Relaxed structures: Fm-3m BaF2(111) on I-42d AgAlTe2(101)

8 cells of BaF2(111) on 3 of AgAlTe2(101), with [1-21] along [11-1]; the film is strained by +0.8% and −2.3% in the plane and +0.8% along its normal. The learned potential PET-MAD placed the film on the substrate, for up to three pairs of terminations. DFT then relaxed up to 6 Å on each side of the interface, with the rest of the substrate held and the rest of the film rigid, and the same atoms of each slab alone.

The interface (24 Ag, 24 Al, 48 Ba, 96 F and 48 Te atoms), relaxed in r2SCAN+rVV10:
240
Lattice="-3.1689 6.7986 0 -15.8444 -6.7986 0 0 0 56" pbc="T T F"
Te -11.729 -2.876 6.573
Te -8.56 3.923 6.573
Te -2.223 3.923 6.573
Ag -16.081 -4.374 7.391
Ag -12.912 2.425 7.391
Ag -6.574 2.424 7.391
Ag -16.224 -1.518 8.043
Ag -9.886 -1.518 8.043
Ag -3.548 -1.518 8.043
Te -14.095 -5.696 8.503
Te -10.927 1.103 8.503
Te -4.589 1.103 8.503
Al -12.585 -3.535 8.92
Al -9.416 3.264 8.92
Al -3.079 3.264 8.92
Te -14.085 -1.505 9.743
Te -7.747 -1.505 9.743
Te -4.579 5.293 9.743
Al -15.829 -6.187 10.422
Al -12.66 0.611 10.422
Al -6.322 0.611 10.422
Te -11.081 -4.192 10.993
Te -7.912 2.606 10.993
Te -1.575 2.606 10.993
Ag -15.844 -2.064 11.825
Ag -9.507 -2.064 11.825
Ag -6.338 4.735 11.825
Te -17.557 0.005 12.525
Te -11.22 0.005 12.525
Te -4.882 0.005 12.525
Ag -12.676 -4.724 13.226
Ag -9.507 2.074 13.226
Ag -3.169 2.074 13.226
Te -14.26 -2.596 14.041
Te -7.922 -2.596 14.041
Te -4.753 4.203 14.041
Al -12.675 -0.587 14.628
Al -6.338 -0.587 14.628
Al -3.169 6.212 14.628
Te -14.131 1.482 15.329
Te -7.794 1.482 15.329
Te -1.456 1.482 15.329
Al -15.844 -3.247 16.03
Al -9.507 -3.247 16.03
Al -6.338 3.551 16.03
Te -17.429 -1.238 16.617
Te -11.091 -1.238 16.617
Te -4.753 -1.238 16.617
Ag -15.844 0.89 17.432
Ag -9.507 0.89 17.432
Ag -3.169 0.89 17.432
Te -14.389 -3.839 18.133
Te -11.22 2.959 18.133
Te -4.882 2.959 18.133
Ag -12.676 -1.77 18.834
Ag -6.338 -1.77 18.834
Ag -3.169 5.028 18.834
Te -14.26 0.358 19.648
Te -7.922 0.358 19.648
Te -1.584 0.358 19.648
Al -15.844 -4.431 20.235
Al -12.675 2.367 20.235
Al -6.338 2.368 20.235
Te -17.3 -2.362 20.936
Te -10.963 -2.362 20.936
Te -7.794 4.436 20.936
Al -15.844 -0.293 21.637
Al -9.507 -0.293 21.637
Al -3.169 -0.293 21.637
Te -14.26 -5.083 22.224
Te -11.091 1.716 22.224
Te -4.753 1.716 22.224
Ag -3.233 3.902 23.035
Ag -12.692 -2.936 23.066
Ag -9.509 3.832 23.058
Te -8.04 -0.873 23.713
Te -14.401 -0.852 23.761
Te -4.877 6.023 23.774
Ag -6.126 0.983 24.508
Ag -15.677 -5.602 24.602
Ag -12.494 1.055 24.562
Te -7.679 3.26 25.046
Te -11.014 -3.599 25.189
Te -17.384 -3.433 25.183
Al -9.481 -1.56 25.783
Al -3.248 -1.318 25.833
Al -15.865 -1.402 25.884
Al -9.719 2.65 26.426
Te -10.921 0.412 26.782
Te -4.658 0.646 26.8
Te -17.328 0.565 26.851
Al -12.677 -4.086 27.147
Al -3.226 2.85 27.08
Te -7.678 -2.193 27.55
Te -14.146 -2.04 27.729
Te -4.981 4.638 27.816
F -2.436 2.803 28.6
F -11.872 -4.24 28.677
F -8.805 2.019 29.674
F -16.71 -1.403 30.017
F -5.248 -0.574 30.038
F -12.676 0.31 30.01
F -1.202 1.023 30.14
F -9.204 -2.174 30.356
Ba -15.806 -3.67 30.574
Ba -11.635 -1.913 30.636
Ba -7.713 -0.173 30.639
Ba -15.115 0.469 30.573
Ba -3.661 1.269 30.615
Ba -11.294 2.333 30.593
Ba -7.453 3.976 30.611
Ba -3.225 5.729 30.688
F -14.41 -5.761 31.458
F -10.753 -4.24 31.545
F -14.131 -1.836 31.525
F -2.62 -1.007 31.53
F -6.12 1.888 31.468
F -6.623 -2.525 31.587
F -10.211 0.125 31.58
F -2.413 3.391 31.569
F -15.683 -3.682 33.25
F -15.22 0.521 33.248
F -11.677 -1.959 33.275
F -7.689 -0.227 33.268
F -3.732 1.37 33.262
F -11.301 2.291 33.274
F -7.336 3.96 33.276
F -3.316 5.703 33.3
Ba -14.533 -5.907 34.172
Ba -10.6 -4.233 34.171
Ba -6.655 -2.526 34.197
Ba -14.164 -1.697 34.186
Ba -2.675 -0.854 34.195
Ba -10.206 0.032 34.188
Ba -6.229 1.728 34.18
Ba -2.285 3.404 34.21
F -13.088 -3.936 35.103
F -9.127 -2.237 35.103
F -16.653 -1.387 35.103
F -5.166 -0.537 35.103
F -12.692 0.313 35.103
F -1.205 1.163 35.103
F -8.731 2.012 35.103
F -4.77 3.712 35.103
F -14.57 -5.94 36.871
F -10.609 -4.24 36.871
F -6.648 -2.541 36.871
F -14.174 -1.691 36.871
F -2.687 -0.841 36.871
F -10.213 0.009 36.871
F -6.252 1.708 36.871
F -2.29 3.408 36.871
Ba -13.103 -3.947 37.778
Ba -9.142 -2.247 37.778
Ba -16.668 -1.398 37.778
Ba -5.181 -0.548 37.778
Ba -12.707 0.302 37.778
Ba -1.22 1.152 37.778
Ba -8.746 2.002 37.778
Ba -4.785 3.701 37.778
F -15.597 -3.653 38.684
F -11.636 -1.953 38.684
F -7.675 -0.254 38.684
F -15.201 0.596 38.684
F -3.714 1.446 38.684
F -11.24 2.296 38.684
F -7.279 3.995 38.684
F -3.318 5.695 38.684
F -13.117 -3.957 40.452
F -9.156 -2.257 40.452
F -16.682 -1.408 40.452
F -5.195 -0.558 40.452
F -12.721 0.292 40.452
F -1.234 1.142 40.452
F -8.76 1.992 40.452
F -4.799 3.691 40.452
Ba -15.612 -3.664 41.359
Ba -11.651 -1.964 41.359
Ba -7.69 -0.265 41.359
Ba -15.216 0.585 41.359
Ba -3.728 1.435 41.359
Ba -11.255 2.285 41.359
Ba -7.293 3.985 41.359
Ba -3.332 5.684 41.359
F -14.541 -5.919 42.264
F -10.58 -4.22 42.264
F -6.619 -2.52 42.264
F -14.145 -1.67 42.264
F -2.658 -0.82 42.264
F -10.184 0.029 42.264
F -6.223 1.729 42.264
F -2.261 3.429 42.264
F -15.626 -3.674 44.033
F -11.665 -1.974 44.033
F -7.704 -0.275 44.033
F -15.23 0.575 44.033
F -3.743 1.425 44.033
F -11.269 2.275 44.033
F -7.308 3.975 44.033
F -3.347 5.674 44.033
Ba -14.547 -5.928 44.95
Ba -10.586 -4.228 44.95
Ba -6.625 -2.528 44.95
Ba -14.151 -1.678 44.95
Ba -2.664 -0.829 44.95
Ba -10.19 0.021 44.95
Ba -6.229 1.721 44.95
Ba -2.268 3.421 44.95
F -13.082 -3.934 45.877
F -9.121 -2.234 45.877
F -16.647 -1.385 45.877
F -5.16 -0.535 45.877
F -12.686 0.315 45.877
F -1.199 1.165 45.877
F -8.725 2.015 45.877
F -4.764 3.714 45.877
F -14.562 -5.932 47.603
F -10.601 -4.232 47.603
F -6.64 -2.532 47.603
F -14.166 -1.683 47.603
F -2.679 -0.833 47.603
F -10.205 0.017 47.603
F -6.244 1.717 47.603
F -2.282 3.416 47.603
Ba -13.093 -3.939 48.529
Ba -9.132 -2.239 48.529
Ba -16.658 -1.389 48.529
Ba -5.171 -0.539 48.529
Ba -12.697 0.311 48.529
Ba -1.209 1.16 48.529
Ba -8.736 2.01 48.529
Ba -4.774 3.71 48.529
F -15.593 -3.649 49.377
F -11.632 -1.949 49.377
F -7.671 -0.249 49.377
F -15.197 0.601 49.377
F -3.71 1.45 49.377
F -11.236 2.3 49.377
F -7.275 4 49.377
F -3.314 5.699 49.377

The strained slab of Fm-3m BaF2(111) alone (48 Ba and 96 F atoms), relaxed in r2SCAN+rVV10:
144
Lattice="-3.1689 6.7986 0 -15.8444 -6.7986 0 0 0 33.6" pbc="T T F"
F -13.091 -3.946 6.991
F -9.13 -2.247 6.994
F -16.657 -1.396 6.992
F -5.168 -0.547 6.992
F -12.696 0.303 6.993
F -1.21 1.155 6.992
F -8.734 2.002 6.992
F -4.77 3.701 6.994
Ba -15.593 -3.656 7.84
Ba -11.632 -1.955 7.84
Ba -7.669 -0.256 7.84
Ba -15.196 0.593 7.841
Ba -3.708 1.443 7.841
Ba -11.235 2.293 7.84
Ba -7.274 3.993 7.841
Ba -3.312 5.692 7.84
F -14.519 -5.912 8.765
F -10.557 -4.213 8.766
F -6.596 -2.513 8.765
F -14.122 -1.664 8.765
F -2.633 -0.813 8.766
F -10.161 0.036 8.766
F -6.2 1.735 8.765
F -2.241 3.437 8.766
F -15.602 -3.661 10.49
F -11.642 -1.962 10.491
F -7.68 -0.263 10.491
F -15.207 0.588 10.491
F -3.719 1.438 10.492
F -11.245 2.288 10.491
F -7.283 3.987 10.491
F -3.322 5.688 10.491
Ba -14.53 -5.918 11.418
Ba -10.569 -4.218 11.418
Ba -6.608 -2.518 11.418
Ba -14.134 -1.669 11.418
Ba -2.646 -0.818 11.418
Ba -10.173 0.031 11.418
Ba -6.212 1.73 11.418
Ba -2.251 3.431 11.418
F -13.058 -3.922 12.334
F -9.097 -2.222 12.334
F -16.623 -1.372 12.334
F -5.136 -0.522 12.334
F -12.662 0.327 12.334
F -1.175 1.177 12.334
F -8.701 2.027 12.334
F -4.74 3.727 12.334
F -14.539 -5.925 14.103
F -10.578 -4.226 14.103
F -6.617 -2.526 14.103
F -14.143 -1.676 14.103
F -2.656 -0.826 14.103
F -10.182 0.023 14.103
F -6.221 1.723 14.103
F -2.26 3.423 14.103
Ba -13.073 -3.932 15.009
Ba -9.112 -2.233 15.009
Ba -16.638 -1.383 15.009
Ba -5.151 -0.533 15.009
Ba -12.677 0.317 15.009
Ba -1.189 1.167 15.009
Ba -8.716 2.016 15.009
Ba -4.754 3.716 15.009
F -15.567 -3.638 15.915
F -11.606 -1.939 15.915
F -7.644 -0.239 15.915
F -15.171 0.611 15.915
F -3.683 1.461 15.915
F -11.21 2.31 15.915
F -7.248 4.01 15.915
F -3.287 5.71 15.915
F -13.087 -3.942 17.683
F -9.126 -2.243 17.683
F -16.652 -1.393 17.683
F -5.165 -0.543 17.683
F -12.691 0.307 17.683
F -1.204 1.157 17.683
F -8.73 2.006 17.683
F -4.769 3.706 17.683
Ba -15.581 -3.649 18.59
Ba -11.62 -1.949 18.59
Ba -7.659 -0.25 18.59
Ba -15.185 0.6 18.59
Ba -3.698 1.45 18.59
Ba -11.224 2.3 18.59
Ba -7.263 3.999 18.59
Ba -3.302 5.699 18.59
F -14.51 -5.905 19.496
F -10.549 -4.205 19.496
F -6.588 -2.505 19.496
F -14.114 -1.655 19.496
F -2.627 -0.806 19.496
F -10.153 0.044 19.496
F -6.192 1.744 19.496
F -2.231 3.443 19.496
F -15.596 -3.659 21.264
F -11.635 -1.96 21.264
F -7.673 -0.26 21.264
F -15.2 0.59 21.264
F -3.712 1.44 21.264
F -11.238 2.29 21.264
F -7.277 3.989 21.264
F -3.316 5.689 21.264
Ba -14.517 -5.913 22.182
Ba -10.556 -4.213 22.182
Ba -6.595 -2.514 22.182
Ba -14.121 -1.664 22.182
Ba -2.634 -0.814 22.182
Ba -10.16 0.036 22.182
Ba -6.198 1.736 22.182
Ba -2.237 3.435 22.182
F -13.052 -3.919 23.108
F -9.091 -2.22 23.108
F -16.617 -1.37 23.108
F -5.129 -0.52 23.108
F -12.656 0.33 23.108
F -1.168 1.18 23.108
F -8.694 2.029 23.108
F -4.733 3.729 23.108
F -14.531 -5.917 24.834
F -10.57 -4.217 24.834
F -6.609 -2.518 24.834
F -14.135 -1.668 24.834
F -2.648 -0.818 24.834
F -10.174 0.032 24.834
F -6.213 1.731 24.834
F -2.252 3.431 24.834
Ba -13.062 -3.924 25.76
Ba -9.101 -2.224 25.76
Ba -16.627 -1.374 25.76
Ba -5.14 -0.525 25.76
Ba -12.666 0.325 25.76
Ba -1.179 1.175 25.76
Ba -8.705 2.025 25.76
Ba -4.744 3.725 25.76
F -15.563 -3.634 26.609
F -11.602 -1.934 26.609
F -7.641 -0.235 26.609
F -15.167 0.615 26.609
F -3.68 1.465 26.609
F -11.206 2.315 26.609
F -7.245 4.015 26.609
F -3.284 5.714 26.609

The interface (24 Ag, 24 Al, 48 Ba, 96 F and 48 Te atoms), relaxed in r2SCAN+rVV10:
240
Lattice="-3.1689 6.7986 0 -15.8444 -6.7986 0 0 0 57.6" pbc="T T F"
Te -14.189 -5.62 7.278
Te -11.02 1.178 7.278
Te -4.682 1.178 7.278
Te -14.21 -1.415 8.236
Te -7.873 -1.415 8.236
Te -4.704 5.383 8.236
Al -13.091 -3.708 8.53
Al -9.923 3.091 8.53
Al -3.585 3.091 8.53
Al -15.841 -6.289 9.154
Al -12.672 0.51 9.154
Al -6.334 0.51 9.154
Te -10.961 -4.158 9.884
Te -7.792 2.64 9.884
Te -1.454 2.64 9.884
Ag -15.698 -1.937 10.532
Ag -9.36 -1.937 10.532
Ag -6.191 4.862 10.532
Te -17.58 -0.021 11.304
Te -11.242 -0.021 11.304
Te -4.904 -0.021 11.304
Ag -12.696 -4.738 11.983
Ag -9.527 2.061 11.983
Ag -3.189 2.061 11.983
Te -14.26 -2.596 12.826
Te -7.922 -2.596 12.826
Te -4.753 4.203 12.826
Al -12.675 -0.587 13.413
Al -6.338 -0.587 13.413
Al -3.169 6.212 13.413
Te -14.131 1.482 14.114
Te -7.794 1.482 14.114
Te -1.456 1.482 14.114
Al -15.844 -3.247 14.815
Al -9.507 -3.247 14.815
Al -6.338 3.551 14.815
Te -17.429 -1.238 15.402
Te -11.091 -1.238 15.402
Te -4.753 -1.238 15.402
Ag -15.844 0.89 16.216
Ag -9.507 0.89 16.216
Ag -3.169 0.89 16.216
Te -14.389 -3.839 16.917
Te -11.22 2.959 16.917
Te -4.882 2.959 16.917
Ag -12.676 -1.77 17.618
Ag -6.338 -1.77 17.618
Ag -3.169 5.028 17.618
Te -14.26 0.358 18.433
Te -7.922 0.358 18.433
Te -1.584 0.358 18.433
Al -15.844 -4.431 19.02
Al -12.675 2.367 19.02
Al -6.338 2.368 19.02
Te -17.3 -2.362 19.721
Te -10.963 -2.362 19.721
Te -7.794 4.436 19.721
Al -15.844 -0.293 20.422
Al -9.507 -0.293 20.422
Al -3.169 -0.293 20.422
Te -14.26 -5.083 21.009
Te -11.091 1.716 21.009
Te -4.753 1.716 21.009
Ag -12.676 -2.954 21.824
Ag -9.507 3.844 21.824
Ag -3.169 3.844 21.824
Te -14.389 -0.885 22.525
Te -8.051 -0.885 22.525
Te -4.882 5.913 22.525
Ag -15.844 -5.615 23.225
Ag -12.675 1.184 23.225
Ag -6.338 1.184 23.225
Te -11.044 -3.454 24
Te -7.886 3.339 24.03
Te -1.593 3.315 24.059
Al -15.827 -1.507 24.637
Al -9.479 -1.474 24.651
Al -6.303 5.321 24.661
Te -17.215 0.637 25.265
Te -10.901 0.646 25.284
Te -4.599 0.621 25.307
Al -12.537 -4.122 26.028
Al -9.428 2.715 26.052
Al -3.115 2.656 26.103
Te -14.149 -2.087 26.589
Te -7.855 -2.062 26.641
Te -4.655 4.772 26.655
Ag -16.085 -6.253 27.022
Ag -12.977 0.442 27.004
Ag -6.686 0.513 27.028
Ag -15.809 -3.467 28.141
Ag -9.189 -3.792 28.234
Ag -6.651 3.86 28.17
Te -11.661 -4.865 28.315
Te -8.53 1.978 28.34
Te -2.172 1.871 28.36
F -11.381 2.848 30.47
F -7.207 4.537 30.528
F -15.555 -3.127 30.553
F -11.655 -1.418 30.737
F -3.331 6.208 30.687
F -7.663 0.202 30.829
F -3.831 1.961 31.011
F -15.227 1.088 31.215
Ba -6.622 -2.027 31.477
Ba -2.646 -0.281 31.534
Ba -10.19 0.547 31.49
Ba -2.3 3.959 31.528
Ba -14.563 -5.418 31.557
Ba -10.624 -3.656 31.63
Ba -14.124 -1.15 31.559
Ba -6.261 2.229 31.595
F -8.766 2.563 32.446
F -13.134 -3.374 32.508
F -9.092 -1.707 32.463
F -16.676 -0.933 32.477
F -5.169 -0.098 32.464
F -12.608 0.883 32.472
F -1.175 1.726 32.46
F -4.801 4.276 32.483
F -14.576 -5.42 34.192
F -10.607 -3.695 34.245
F -6.646 -2.027 34.162
F -14.163 -1.151 34.198
F -2.68 -0.299 34.19
F -10.193 0.539 34.166
F -6.263 2.231 34.206
F -2.301 3.934 34.193
Ba -13.106 -3.42 35.134
Ba -9.126 -1.704 35.117
Ba -16.662 -0.869 35.11
Ba -5.174 -0.028 35.107
Ba -12.694 0.832 35.115
Ba -1.219 1.688 35.116
Ba -8.753 2.534 35.119
Ba -4.777 4.236 35.12
F -15.589 -3.12 36.032
F -11.628 -1.421 36.032
F -7.667 0.279 36.032
F -15.193 1.129 36.032
F -3.706 1.978 36.032
F -11.232 2.828 36.032
F -7.271 4.528 36.032
F -3.31 6.228 36.032
F -13.11 -3.424 37.801
F -9.148 -1.725 37.801
F -16.674 -0.875 37.801
F -5.187 -0.025 37.801
F -12.713 0.825 37.801
F -1.226 1.674 37.801
F -8.752 2.524 37.801
F -4.791 4.224 37.801
Ba -15.604 -3.131 38.707
Ba -11.643 -1.432 38.707
Ba -7.682 0.268 38.707
Ba -15.208 1.118 38.707
Ba -3.721 1.968 38.707
Ba -11.247 2.818 38.707
Ba -7.286 4.517 38.707
Ba -3.325 6.217 38.707
F -14.533 -5.387 39.613
F -10.572 -3.687 39.613
F -6.611 -1.987 39.613
F -14.137 -1.138 39.613
F -2.65 -0.288 39.613
F -10.176 0.562 39.613
F -6.215 2.262 39.613
F -2.253 3.961 39.613
F -15.618 -3.141 41.382
F -11.657 -1.441 41.382
F -7.696 0.258 41.382
F -15.222 1.108 41.382
F -3.735 1.958 41.382
F -11.261 2.808 41.382
F -7.3 4.507 41.382
F -3.339 6.207 41.382
Ba -14.548 -5.397 42.288
Ba -10.586 -3.698 42.288
Ba -6.625 -1.998 42.288
Ba -14.152 -1.148 42.288
Ba -2.664 -0.298 42.288
Ba -10.19 0.551 42.288
Ba -6.229 2.251 42.288
Ba -2.268 3.951 42.288
F -13.08 -3.404 43.194
F -9.119 -1.704 43.194
F -16.645 -0.854 43.194
F -5.158 -0.004 43.194
F -12.684 0.845 43.194
F -1.197 1.695 43.194
F -8.723 2.545 43.194
F -4.762 4.245 43.194
F -14.562 -5.407 44.962
F -10.601 -3.708 44.962
F -6.64 -2.008 44.962
F -14.166 -1.158 44.962
F -2.679 -0.308 44.962
F -10.205 0.541 44.962
F -6.244 2.241 44.962
F -2.283 3.941 44.962
Ba -13.087 -3.412 45.88
Ba -9.126 -1.712 45.88
Ba -16.652 -0.863 45.88
Ba -5.165 -0.013 45.88
Ba -12.691 0.837 45.88
Ba -1.204 1.687 45.88
Ba -8.73 2.537 45.88
Ba -4.769 4.236 45.88
F -15.583 -3.118 46.806
F -11.622 -1.418 46.806
F -7.661 0.281 46.806
F -15.187 1.131 46.806
F -3.699 1.981 46.806
F -11.226 2.831 46.806
F -7.264 4.53 46.806
F -3.303 6.23 46.806
F -13.102 -3.416 48.533
F -9.14 -1.716 48.533
F -16.666 -0.867 48.533
F -5.179 -0.017 48.533
F -12.705 0.833 48.533
F -1.218 1.683 48.533
F -8.744 2.533 48.533
F -4.783 4.232 48.533
Ba -15.594 -3.123 49.458
Ba -11.632 -1.423 49.458
Ba -7.671 0.277 49.458
Ba -15.197 1.126 49.458
Ba -3.71 1.976 49.458
Ba -11.236 2.826 49.458
Ba -7.275 4.526 49.458
Ba -3.314 6.225 49.458
F -14.529 -5.382 50.307
F -10.568 -3.682 50.307
F -6.607 -1.983 50.307
F -14.133 -1.133 50.307
F -2.646 -0.283 50.307
F -10.172 0.567 50.307
F -6.211 2.266 50.307
F -2.25 3.966 50.307
